Relaxed point defects in AsSb3S4Br3Cl (P1)

Each is one defect in a periodic cell, named by the atoms that it adds and removes. Nearby atoms may have rearranged, and its site needn't be the most stable one. Unless it was free, the lattice is the bulk crystal's, which may come from another functional.

Cl in place of one Sb atom (As4Br12Cl5S16Sb11, charge -3, atomic moments summing to 0.7 μB), loosely relaxed in r2SCAN+rVV10:
48
Lattice="-8.1009 -7.921 -0.0059 -8.4396 7.9275 -0.0062 0.1959 -7.8732 -9.6376" pbc="T T T"
S -9.287 -7.968 -9.275
S -9.405 -4.02 -9.229
S -9.038 -12.021 -9.121
S -1.107 -7.984 -9.042
As -7.211 -7.58 -8.484
As -7.313 -3.576 -8.456
As -15.59 -7.358 -8.388
As -7.034 -11.475 -8.288
Br -12.158 -10.084 -8.092
Br -3.969 -10.053 -8.05
Br -12.288 -6.079 -8.082
Br -3.972 -6.056 -8.112
Cl -8.028 -6.166 -6.791
Cl -8.16 -2.314 -6.671
Cl -8.075 -9.925 -6.615
Cl -8.345 1.725 -6.561
Sb -11.142 -8.01 -6.296
Sb -11.258 -4.033 -6.27
Sb -2.919 -7.97 -6.242
Sb -2.915 -4.028 -6.25
S -5.259 -7.991 -5.488
S -5.266 -4.134 -5.501
S -5.283 -0.06 -5.251
S -13.486 -4.255 -5.242
S -10.444 -6.059 -4.728
S -2.58 -6.051 -4.471
S -11.005 -2.057 -4.475
S -2.655 -2.103 -4.482
Sb -13.42 -2.147 -3.761
Sb -5.068 -2.133 -3.751
Sb -4.945 -6.086 -3.657
Br -7.888 -3.945 -3.253
Br -8.081 3.774 -3.169
Br -7.774 -8.054 -3.055
Sb -12.331 -6.065 -3.088
Br -8.016 -0.214 -3.127
Br -3.876 -4.196 -1.795
Br -12.339 -0.03 -1.806
Cl -10.356 -5.898 -1.676
Br -12.448 -3.587 -1.629
Br -4.079 -0.576 -1.611
Sb -9.039 -2.321 -1.422
Sb -9.212 1.947 -1.356
Sb -0.882 -1.733 -1.238
S -6.806 -2.146 -0.356
S -6.908 1.872 -0.447
S -7.05 5.914 -0.337
S -7.067 -5.702 -0.175

Cl in place of one Sb atom (As4Br12Cl5S16Sb11, charge -5, atomic moments summing to 0.6 μB), loosely relaxed in r2SCAN+rVV10:
48
Lattice="-8.1009 -7.921 -0.0059 -8.4396 7.9275 -0.0062 0.1959 -7.8732 -9.6376" pbc="T T T"
S -9.35 -7.975 -9.285
S -9.406 -4.083 -9.238
S -9.367 -11.755 -9.104
S -0.928 -7.998 -9.024
As -7.212 -11.823 -8.486
As -15.337 -7.409 -8.55
As -7.3 -3.733 -8.506
As -7.292 -7.821 -8.406
Br -3.934 -9.986 -8.068
Br -3.938 -6.067 -8.101
Br -12.309 -9.968 -7.985
Br -12.196 -6.056 -8.028
Cl -8.029 -6.191 -6.771
Cl -8.154 -2.358 -6.66
Cl -8.197 -9.63 -6.53
Cl -0.314 -5.706 -6.501
Sb -11.068 -8.049 -6.27
Sb -2.835 -7.932 -6.257
Sb -11.203 -4.003 -6.273
Sb -2.862 -4.053 -6.206
S -5.206 -7.993 -5.497
S -5.286 -4.165 -5.498
S -13.447 -4.206 -5.264
S -5.22 0.019 -5.203
S -10.425 -5.995 -4.73
S -2.636 -6.007 -4.45
S -10.933 -2.01 -4.479
S -2.67 -2.096 -4.428
Sb -13.34 -2.118 -3.782
Sb -5.104 -2.117 -3.77
Sb -5.016 -6.044 -3.68
Br -7.923 -3.969 -3.227
Br -7.977 -0.09 -3.22
Br -8.039 3.766 -3.179
Sb -12.314 -6.088 -3.099
Br -7.708 -8.119 -3.019
Br -3.904 -4.147 -1.824
Br -12.309 -0.011 -1.802
Cl -10.34 -6.098 -1.67
Br -12.287 -3.573 -1.622
Br -4.224 -0.615 -1.59
Sb -9.111 1.872 -1.428
Sb -9.156 -2.329 -1.348
Sb -0.872 -1.782 -1.185
S -6.891 -2.206 -0.363
S -6.889 1.782 -0.389
S -7.02 5.712 -0.401
S -6.857 -5.715 -0.261

Cl in place of one As atom (As3Br12Cl5S16Sb12, charge +2), loosely relaxed in r2SCAN+rVV10:
48
Lattice="-8.1009 -7.921 -0.0059 -8.4396 7.9275 -0.0062 0.1959 -7.8732 -9.6376" pbc="T T T"
S -1.592 -7.959 -9.598
S -9.36 -11.951 -9.222
S -9.432 -4 -9.186
S -9.324 -7.952 -9.136
Cl -15.354 -7.236 -8.83
As -7.259 -11.616 -8.406
As -7.198 -7.536 -8.355
As -7.337 -3.526 -8.372
Br -12.216 -10.037 -8.018
Br -12.23 -6.064 -8.039
Br -4.062 -10.224 -7.903
Br -4.135 -5.923 -7.911
Cl -8.245 -2.08 -6.83
Cl -8.054 -10.264 -6.71
Cl -8.1 -6.215 -6.677
Cl -8.709 1.891 -6.367
Sb -11.172 -7.979 -6.268
Sb -11.221 -4.027 -6.292
Sb -2.909 -4.031 -6.304
Sb -2.844 -7.926 -6.193
S -5.417 -0.179 -5.417
S -5.224 -8.019 -5.348
S -13.559 -4.212 -5.343
S -5.298 -4.04 -5.311
S -2.484 -6.031 -4.482
S -10.882 -2.035 -4.507
S -2.553 -2.032 -4.473
S -10.774 -6.138 -4.427
Sb -13.135 -6.065 -3.707
Sb -4.888 -2.144 -3.699
Sb -4.817 -6.079 -3.608
Sb -13.205 -2.065 -3.61
Br -7.929 -4.12 -3.187
Br -7.839 -8.098 -3.114
Br -8 -0.2 -3.111
Br -8.058 3.758 -3.149
Br -3.802 -4.164 -1.762
Br -12.115 -4.036 -1.789
Br -12.231 -0.126 -1.755
Sb -9.228 -5.806 -1.514
Sb -9.273 5.82 -1.48
Sb -9.144 -1.896 -1.304
Sb -9.206 1.975 -1.26
Br -3.699 -0.176 -1.055
S -6.831 -5.906 -0.592
S -7.047 5.799 -0.403
S -6.877 -2.178 -0.337
S -6.911 1.854 -0.342

Cl in place of one As atom (As3Br12Cl5S16Sb12, charge -2), loosely relaxed in r2SCAN+rVV10:
48
Lattice="-8.1009 -7.921 -0.0059 -8.4396 7.9275 -0.0062 0.1959 -7.8732 -9.6376" pbc="T T T"
S -9.402 -11.891 -9.208
S -9.372 -7.994 -9.246
S -1.154 -7.988 -9.221
S -9.388 -3.996 -9.181
Cl -14.697 -7.129 -8.774
As -7.268 -7.695 -8.451
As -7.263 -3.581 -8.434
As -7.322 -11.688 -8.319
Br -3.864 -10.063 -7.989
Br -12.226 -9.985 -8.007
Br -4.021 -6.097 -8.031
Br -11.926 -5.932 -8.001
Cl -8.141 -2.177 -6.758
Cl -8.185 -10.066 -6.666
Cl -8.165 -6.23 -6.705
Cl -0.33 -5.665 -6.597
Sb -11.086 -8.058 -6.212
Sb -2.86 -7.991 -6.219
Sb -11.097 -4.056 -6.161
Sb -2.875 -4.125 -6.213
S -5.227 -8.073 -5.393
S -13.486 -4.097 -5.411
S -5.311 -4.149 -5.411
S -5.376 -0.117 -5.447
S -10.824 -6.074 -4.417
S -2.623 -6.026 -4.42
S -2.684 -2.104 -4.43
S -10.908 -2.001 -4.394
Sb -4.989 -6.07 -3.672
Sb -5.057 -2.162 -3.674
Sb -5.109 1.805 -3.686
Sb -13.243 -2.119 -3.61
Br -8.058 -0.14 -3.206
Br -8.079 3.685 -3.201
Br -7.88 -8.013 -3.068
Br -7.955 -4.078 -3.109
Br -12.168 -4.064 -1.751
Br -3.923 -4.041 -1.767
Br -4.097 -0.163 -1.811
Br -12.291 -0.088 -1.725
Sb -9.162 -2.095 -1.354
Sb -9.206 1.963 -1.371
Sb -9.254 -6.195 -1.173
Sb -9.372 5.972 -1.203
S -6.817 -5.735 -0.461
S -6.951 1.782 -0.384
S -7.024 5.725 -0.444
S -6.926 -2.125 -0.303

Cl in place of one As atom (As3Br12Cl5S16Sb12, charge -4), loosely relaxed in r2SCAN+rVV10:
48
Lattice="-8.1009 -7.921 -0.0059 -8.4396 7.9275 -0.0062 0.1959 -7.8732 -9.6376" pbc="T T T"
S -9.336 -11.882 -9.284
S -9.452 -7.971 -9.309
S -1.044 -7.947 -9.205
S -9.406 -4 -9.202
As -7.147 -11.863 -8.649
As -7.365 -7.807 -8.469
As -7.288 -3.628 -8.424
Br -12.114 -5.86 -8.051
Br -12.155 -10.15 -8.016
Br -3.891 -10.026 -8.004
Br -3.995 -5.991 -7.997
Cl -14.632 -7.774 -7.887
Cl -8.416 -9.849 -6.665
Cl -8.271 -6.208 -6.718
Cl -8.289 -2.368 -6.694
Cl -0.377 -5.594 -6.613
Sb -11.144 -8.12 -6.263
Sb -2.859 -7.967 -6.182
Sb -11.17 -4.125 -6.243
Sb -2.751 -4.095 -6.225
S -5.234 -8.016 -5.391
S -13.529 -4.118 -5.396
S -5.461 -0.205 -5.397
S -5.245 -4.066 -5.346
S -10.845 -6.134 -4.482
S -2.587 -6.038 -4.4
S -10.949 -1.973 -4.438
S -2.651 -1.992 -4.417
Sb -13.274 -2.128 -3.659
Sb -5.093 1.709 -3.651
Sb -4.94 -5.98 -3.632
Sb -5.016 -2.065 -3.616
Br -8.118 -3.866 -3.364
Br -8.103 -0.098 -3.285
Br -8.078 3.714 -3.219
Br -7.745 -7.994 -3.046
Br -12.114 -4.05 -1.8
Br -3.753 -4.102 -1.739
Br -12.331 -0.095 -1.698
Br -3.99 -0.071 -1.692
Sb -9.191 -2.104 -1.486
Sb -9.222 1.967 -1.37
Sb -9.061 -6.13 -1.185
Sb -9.322 6.03 -1.168
S -6.774 -5.577 -0.496
S -6.946 -2.011 -0.432
S -6.977 1.738 -0.382
S -6.989 5.684 -0.405

Cl in place of one As atom (As3Br12Cl5S16Sb12, charge +1, atomic moments summing to 0.7 μB), loosely relaxed in r2SCAN+rVV10:
48
Lattice="-8.1009 -7.921 -0.0059 -8.4396 7.9275 -0.0062 0.1959 -7.8732 -9.6376" pbc="T T T"
S -1.513 -7.95 -9.544
S -9.379 -11.834 -9.279
S -9.341 -7.954 -9.183
S -9.439 -4.023 -9.21
Cl -15.175 -7.267 -8.928
As -7.288 -11.561 -8.393
As -7.211 -7.582 -8.406
As -7.344 -3.585 -8.382
Br -12.2 -9.996 -8.008
Br -12.166 -6.053 -8.008
Br -4.032 -10.237 -7.877
Br -4.076 -5.922 -7.884
Cl -8.252 -2.094 -6.867
Cl -8.094 -10.102 -6.748
Cl -8.114 -6.241 -6.706
Cl -0.424 -5.642 -6.56
Sb -11.153 -8.101 -6.271
Sb -2.738 -4.202 -6.214
Sb -11.212 -4.099 -6.231
Sb -11.321 -0.101 -6.133
S -5.4 -0.189 -5.422
S -5.24 -8.071 -5.332
S -13.559 -4.252 -5.322
S -5.278 -4.04 -5.316
S -10.755 -6.173 -4.417
S -2.597 -6.071 -4.395
S -10.909 -2.059 -4.435
S -2.525 -2.017 -4.404
Sb -13.109 -6.121 -3.715
Sb -4.872 -2.183 -3.708
Sb -4.958 -6.053 -3.598
Sb -13.228 -2.088 -3.549
Br -7.972 -4.085 -3.209
Br -8.03 -0.128 -3.21
Br -8.102 3.764 -3.192
Br -7.808 -8.076 -3.091
Br -3.826 -4.156 -1.744
Br -12.124 -4.038 -1.741
Br -12.306 -0.137 -1.72
Sb -9.209 -5.793 -1.477
Sb -9.249 5.808 -1.46
Sb -9.149 -1.904 -1.359
Sb -9.214 1.948 -1.311
Br -3.65 -0.167 -0.992
S -6.824 -5.784 -0.567
S -6.881 -2.121 -0.385
S -6.92 1.836 -0.377
S -7.012 5.7 -0.424

Cl in place of one As atom (As3Br12Cl5S16Sb12, charge -1, atomic moments summing to 0.7 μB), loosely relaxed in r2SCAN+rVV10:
48
Lattice="-8.1009 -7.921 -0.0059 -8.4396 7.9275 -0.0062 0.1959 -7.8732 -9.6376" pbc="T T T"
S -1.171 -8.005 -9.272
S -9.396 -11.884 -9.23
S -9.368 -7.975 -9.231
S -9.421 -4.018 -9.19
Cl -14.807 -7.205 -8.863
As -7.245 -7.677 -8.458
As -7.307 -3.626 -8.398
As -7.324 -11.664 -8.299
Br -12.228 -9.985 -8.006
Br -3.879 -10.045 -7.996
Br -3.999 -6.099 -8.018
Br -12.038 -5.963 -7.998
Cl -8.172 -2.163 -6.786
Cl -8.165 -10.087 -6.687
Cl -8.169 -6.229 -6.706
Cl -0.313 -5.667 -6.628
Sb -11.108 -8.048 -6.232
Sb -11.139 -4.054 -6.177
Sb -2.866 -4.117 -6.206
Sb -11.303 -0.071 -6.191
S -5.225 -8.063 -5.375
S -13.516 -4.107 -5.386
S -5.296 -4.12 -5.373
S -5.378 -0.134 -5.414
S -10.823 -6.063 -4.429
S -2.61 -6.027 -4.415
S -2.638 -2.095 -4.428
S -10.913 -2.031 -4.395
Sb -5.087 1.805 -3.666
Sb -4.967 -6.066 -3.636
Sb -4.989 -2.152 -3.65
Sb -13.248 -2.12 -3.595
Br -8.06 -0.123 -3.207
Br -8.112 3.744 -3.189
Br -7.877 -8.032 -3.053
Br -7.973 -4.11 -3.119
Br -12.169 -4.057 -1.742
Br -3.878 -4.056 -1.741
Br -12.273 -0.095 -1.72
Br -3.986 -0.132 -1.724
Sb -9.214 1.927 -1.376
Sb -9.215 -6.062 -1.293
Sb -9.166 -2.048 -1.337
Sb -9.324 5.876 -1.257
S -6.826 -5.729 -0.505
S -6.949 1.798 -0.39
S -7.026 5.689 -0.405
S -6.922 -2.107 -0.312

Cl in place of one As atom (As3Br12Cl5S16Sb12, charge -3, atomic moments summing to 0.7 μB), loosely relaxed in r2SCAN+rVV10:
48
Lattice="-8.1009 -7.921 -0.0059 -8.4396 7.9275 -0.0062 0.1959 -7.8732 -9.6376" pbc="T T T"
S -9.307 -11.817 -9.282
S -9.422 -7.962 -9.322
S -9.451 -4.089 -9.218
S -0.901 -7.905 -9.088
As -7.104 -11.752 -8.677
As -7.329 -7.804 -8.492
As -7.334 -3.785 -8.4
Br -3.913 -9.98 -8.082
Br -3.968 -6.035 -8.052
Br -12.175 -9.956 -8.017
Br -12.245 -6.061 -8.009
Cl -7.163 0.139 -7.741
Cl -8.355 -9.796 -6.696
Cl -8.226 -6.237 -6.733
Cl -8.361 -2.602 -6.62
Cl -0.393 -5.382 -6.476
Sb -11.034 -8.118 -6.279
Sb -2.9 -7.99 -6.258
Sb -11.232 -4.124 -6.242
Sb -2.695 -4.095 -6.209
S -5.249 -8.025 -5.407
S -13.589 -4.128 -5.402
S -5.273 -4.071 -5.385
S -5.313 -0.18 -5.363
S -10.787 -6.024 -4.472
S -10.958 -2.048 -4.497
S -2.618 -6.019 -4.44
S -2.565 -2.069 -4.414
Sb -4.978 -5.991 -3.683
Sb -13.28 -2.127 -3.664
Sb -4.941 -2.148 -3.67
Sb -5.025 1.778 -3.649
Br -8.086 -3.912 -3.309
Br -8.084 -0.104 -3.347
Br -8.087 3.783 -3.175
Br -7.741 -8.015 -2.971
Br -3.796 -4.086 -1.755
Br -12.134 -4.021 -1.768
Br -12.308 -0.118 -1.776
Br -3.884 -0.059 -1.755
Sb -9.178 -2.066 -1.523
Sb -9.211 1.936 -1.413
Sb -9.031 -6.055 -1.169
Sb -9.286 5.99 -1.118
S -6.915 -1.976 -0.501
S -6.747 -5.57 -0.449
S -6.962 1.751 -0.423
S -7.007 5.644 -0.299

Cl in place of one S atom (As4Br12Cl5S15Sb12, charge +1), loosely relaxed in r2SCAN+rVV10:
48
Lattice="-8.1009 -7.921 -0.0059 -8.4396 7.9275 -0.0062 0.1959 -7.8732 -9.6376" pbc="T T T"
S -9.246 -11.882 -9.216
S -9.351 -7.962 -9.19
S -1.074 -7.878 -9.2
S -9.334 -3.987 -9.191
As -7.023 -11.764 -8.726
As -15.512 -7.47 -8.416
As -7.22 -3.475 -8.421
Br -12.361 -6.055 -8.061
Br -12.258 -10.084 -8.035
Br -3.952 -10.057 -8.044
As -7.401 -7.994 -8.016
Br -4.087 -6.067 -7.989
Cl -8.146 -2.177 -6.768
Cl -8.07 -9.706 -6.68
Cl -8.132 -6.311 -6.665
Cl -8.27 1.764 -6.729
Sb -3.019 -4.061 -6.253
Sb -11.31 -4.041 -6.274
Sb -11.219 -8.009 -6.205
Sb -2.903 -7.998 -6.215
S -13.619 -4.085 -5.354
S -5.217 -8.075 -5.32
S -5.318 -4.125 -5.321
S -5.448 -0.173 -5.331
S -10.859 -6.06 -4.473
S -2.513 -6.053 -4.466
S -10.887 -2.092 -4.489
S -2.642 -2.05 -4.46
Sb -4.826 -6.082 -3.578
Sb -13.201 -2.121 -3.605
Sb -4.958 -2.117 -3.587
Sb -5.08 1.837 -3.609
Br -8.038 -4.126 -3.203
Br -8.055 -0.129 -3.154
Br -8.176 3.865 -3.172
Br -7.886 -7.984 -3.066
Br -12.078 -4.106 -1.733
Br -3.749 -4.117 -1.719
Br -12.155 -0.109 -1.719
Br -3.977 -0.104 -1.701
Sb -9.233 -5.873 -1.422
Sb -9.184 -1.933 -1.363
Sb -9.19 2.054 -1.355
Sb -0.91 -1.925 -1.294
S -6.851 -2.149 -0.484
Cl -6.9 1.902 -0.544
S -6.848 -5.866 -0.433
S -7.024 5.946 -0.4

Cl in place of one S atom (As4Br12Cl5S15Sb12, charge -1), loosely relaxed in r2SCAN+rVV10:
48
Lattice="-8.1009 -7.921 -0.0059 -8.4396 7.9275 -0.0062 0.1959 -7.8732 -9.6376" pbc="T T T"
S -9.255 -11.918 -9.272
S -9.418 -7.984 -9.246
S -0.835 -7.902 -9.169
Cl -9.582 -4.16 -9.214
As -7.025 -11.682 -8.785
As -15.183 -7.727 -8.511
As -7.32 -7.65 -8.398
Br -3.968 -10.066 -8.082
Br -12.028 -10.011 -8.149
Br -4.029 -6.137 -8.058
Br -12.328 -6.126 -7.999
As -6.824 -2.116 -7.591
Cl -7.926 1.587 -6.818
Cl -8.348 -10.104 -6.712
Cl -8.254 -6.266 -6.688
Cl -8.866 -2.247 -6.636
Sb -3 -8.01 -6.274
Sb -11.061 -7.999 -6.201
Sb -11.356 -4.07 -6.213
Sb -2.878 -4.018 -6.189
S -5.328 -8.091 -5.391
S -5.277 -4.077 -5.393
S -13.685 -4.146 -5.328
S -5.342 -0.225 -5.35
S -2.566 -6.065 -4.486
S -11.059 -2.09 -4.451
S -10.866 -6.061 -4.441
S -2.626 -2.114 -4.436
Sb -13.386 -2.107 -3.672
Sb -4.899 -6.043 -3.617
Sb -4.982 -2.144 -3.596
Sb -5.092 1.803 -3.556
Br -8.194 -3.922 -3.427
Br -8.148 -0.105 -3.235
Br -7.85 -8.151 -3.056
Br -8.122 3.824 -3.09
Br -12.185 -4.156 -1.757
Br -3.788 -4.128 -1.838
Br -12.313 -0.057 -1.761
Br -3.883 -0.158 -1.728
Sb -9.216 -2 -1.462
Sb -9.022 -5.878 -1.376
Sb -9.237 1.894 -1.306
Sb -9.251 5.949 -1.201
S -6.723 -5.485 -0.718
S -6.918 -1.994 -0.547
S -7.005 1.829 -0.297
S -7.006 5.618 -0.265

Cl in place of one S atom (As4Br12Cl5S15Sb12, charge -3), loosely relaxed in r2SCAN+rVV10:
48
Lattice="-8.1009 -7.921 -0.0059 -8.4396 7.9275 -0.0062 0.1959 -7.8732 -9.6376" pbc="T T T"
S -1.121 -8.017 -9.272
S -9.459 -3.941 -9.268
S -9.347 -12.067 -9.211
S -9.074 -7.819 -9.174
As -15.494 -7.843 -8.643
As -6.927 -8.18 -8.495
As -7.305 -11.962 -8.217
As -7.444 -3.752 -8.249
Br -12.218 -10.027 -8.051
Br -3.918 -9.991 -8.055
Br -12.283 -5.995 -8.071
Br -4.087 -6.048 -7.995
Cl -8.165 -5.669 -6.79
Cl -8.206 -2.21 -6.678
Cl -8.181 -10.52 -6.611
Cl -8.601 1.603 -6.577
Sb -11.2 -4.018 -6.262
Sb -11.078 -7.965 -6.227
Sb -2.813 -7.931 -6.23
Sb -2.965 -4.031 -6.236
S -13.56 -4.023 -5.402
S -5.393 -0.085 -5.391
S -5.209 -8.051 -5.349
S -5.316 -4.092 -5.33
S -10.825 -6.003 -4.523
S -10.863 -2.037 -4.481
S -2.668 -2.009 -4.502
S -2.583 -6.017 -4.448
Sb -13.222 -2.089 -3.653
Sb -5.061 -2.071 -3.663
Sb -5.14 1.868 -3.679
Sb -4.941 -6.1 -3.611
Br -7.907 -8.01 -3.267
Br -8.126 4.045 -3.326
Br -7.891 -0.034 -3.058
Br -7.887 -4.022 -3.036
Br -12.029 -4.038 -1.784
Br -3.866 -4.048 -1.768
Br -4.008 -0.028 -1.759
Br -12.065 -0.094 -1.688
Sb -9.148 -6.025 -1.39
Sb -0.901 -2.077 -1.432
Sb -9.191 1.895 -1.405
Sb -9.251 -1.997 -1.16
Cl -6.905 2.35 -0.695
S -6.846 -6.118 -0.433
S -7.085 5.994 -0.395
S -6.94 -2.161 -0.112

Cl in place of one S atom (As4Br12Cl5S15Sb12, charge -2, atomic moments summing to 0.5 μB), loosely relaxed in r2SCAN+rVV10:
48
Lattice="-8.1009 -7.921 -0.0059 -8.4396 7.9275 -0.0062 0.1959 -7.8732 -9.6376" pbc="T T T"
S -1.12 -8.009 -9.269
S -9.457 -3.946 -9.284
S -9.343 -12.067 -9.203
S -9.096 -7.839 -9.168
As -15.489 -7.84 -8.639
As -6.951 -8.195 -8.503
As -7.31 -11.976 -8.196
As -7.452 -3.755 -8.232
Br -12.202 -10 -8.059
Br -12.284 -6.031 -8.069
Br -3.92 -9.996 -8.049
Br -4.08 -6.047 -8
Cl -8.165 -5.655 -6.8
Cl -8.234 -2.219 -6.693
Cl -8.173 -10.513 -6.609
Cl -8.586 1.602 -6.585
Sb -11.132 -7.96 -6.253
Sb -11.209 -3.994 -6.263
Sb -2.824 -7.924 -6.234
Sb -2.965 -4.039 -6.244
S -5.212 -8.04 -5.355
S -13.56 -4.021 -5.398
S -5.394 -0.096 -5.4
S -5.315 -4.091 -5.341
S -10.83 -5.99 -4.511
S -10.873 -2.039 -4.482
S -2.667 -2.029 -4.49
S -2.58 -6.007 -4.45
Sb -13.193 -6.041 -3.67
Sb -4.933 -6.093 -3.61
Sb -13.229 -2.076 -3.644
Sb -5.012 -2.084 -3.647
Br -7.912 -7.988 -3.283
Br -8.108 4.082 -3.31
Br -7.946 -0.03 -3.064
Br -7.903 -4.041 -3.034
Br -12.056 -4.056 -1.781
Br -3.879 -4.025 -1.754
Br -3.998 -0.042 -1.754
Br -12.083 -0.07 -1.719
Sb -9.126 -6.046 -1.391
Sb -9.183 1.905 -1.395
Sb -9.313 5.864 -1.449
Sb -9.23 -2.022 -1.161
Cl -6.9 2.307 -0.678
S -6.828 -6.119 -0.43
S -7.068 6.013 -0.397
S -6.927 -2.177 -0.114
